Relaxed surfaces of TiPIr (F-43m)

Miller indices refer to the conventional cell with roughly a = 5.8 Å. A slab's termination, or an adsorbate's site, needn't be the most stable one. Unless it was free, the lattice is the bulk crystal's, which may come from another functional.

A (111) slab (5 Ir, 5 P and 5 Ti atoms), relaxed in r2SCAN with the first 5 atoms held:
15
Lattice="4.0801 0 0 -2.04 3.5334 0 0 0 29.6911" pbc="T T F"
Ti 0 2.356 12.347
P 0 0 14.013
Ir 0 2.356 14.846
Ti 2.04 1.178 15.678
P 0 2.356 17.344
P 0 2.356 7.67
Ir 2.04 1.178 8.245
Ti 0 0 9.01
P 2.04 1.178 10.691
Ir 0 0 11.517
Ir 2.04 1.178 18.166
Ti 0 0 18.997
P 2.04 1.178 20.72
Ir 0 0 21.479
Ti 0 2.356 22.28

A (110) slab (8 Ir, 8 P and 8 Ti atoms), relaxed in r2SCAN:
24
Lattice="4.0801 0 0 0 5.7701 0 0 0 28.9802" pbc="T T F"
Ti 0 5.655 7.33
P 0 2.854 7.401
Ir 2.04 1.372 7.506
Ti 2.04 2.906 9.368
Ir 0 4.385 9.42
P 2.04 5.758 9.381
Ti 0 0.037 11.437
Ir 2.04 1.466 11.427
P 0 2.906 11.442
P 2.04 0.021 13.469
Ti 2.04 2.91 13.468
Ir 0 4.352 13.477
Ti 0 0.025 15.512
Ir 2.04 1.467 15.503
P 0 2.906 15.511
P 2.04 0.021 17.538
Ti 2.04 2.922 17.543
Ir 0 4.351 17.553
Ti 0 0.021 19.613
Ir 2.04 1.5 19.561
P 0 2.873 19.6
Ir 0 4.257 21.474
Ti 2.04 2.77 21.65
P 2.04 5.739 21.579

A (331) slab (10 Ir, 10 P and 10 Ti atoms), relaxed in r2SCAN with the first 12 atoms held:
30
Lattice="4.0801 0 0 2.04 8.8923 0 0 0 27.2756" pbc="T T F"
P 4.08 3.744 11.321
Ir 2.04 2.34 11.652
Ti 4.08 0.936 11.983
P 2.04 7.02 12.645
Ir 4.08 5.616 12.976
Ti 2.04 4.212 13.307
P 2.04 1.404 13.969
Ir 0 0 14.3
Ti 4.08 7.488 14.631
P 4.08 4.68 15.292
Ir 2.04 3.276 15.623
Ti 4.08 1.872 15.954
P 4.079 2.486 7.687
Ir 2.039 1.285 7.904
Ti 2.04 8.651 8.019
P 2.04 6.03 8.766
Ir 4.08 4.63 9
Ti 2.04 3.277 9.305
P 2.04 0.391 10.048
Ir 2.04 7.951 10.362
Ti 4.08 6.515 10.637
P 2.04 7.966 16.645
Ir 4.08 6.603 16.909
Ti 2.04 5.173 17.256
P 2.04 2.261 17.99
Ir 4.08 0.917 18.28
Ti 4.08 8.31 18.702
P 4.08 5.654 19.26
Ir 2.04 4.152 19.403
Ti 4.08 2.839 19.839

A (311) slab (9 Ir, 9 P and 9 Ti atoms), relaxed in r2SCAN with the first 12 atoms held:
27
Lattice="4.0801 0 0 -2.04 6.766 0 0 0 29.9227" pbc="T T F"
Ti 2.04 0.615 12.134
Ir 0 4.921 12.569
P 0 2.46 13.004
Ti 2.04 4.306 13.874
Ir 2.04 1.845 14.309
P 0 6.151 14.744
Ti 0 1.23 15.614
Ir 2.04 5.536 16.049
P 2.04 3.075 16.484
Ti 0 4.921 17.354
Ir 0 2.46 17.788
P 0 0 18.223
Ir 2.04 0.674 7.64
P 0 5.085 7.9
Ti 0 0.012 8.694
Ir 2.04 4.358 9.111
P 2.04 1.954 9.568
Ti 0 3.694 10.364
Ir 0 1.234 10.864
P 2.04 5.526 11.27
Ti 2.04 1.862 19.076
Ir 0 6.139 19.515
P 0 3.752 19.973
Ti 2.04 5.656 20.969
Ir 2.04 3.158 21.227
P 2.04 0.633 21.623
Ti 0 2.148 22.195
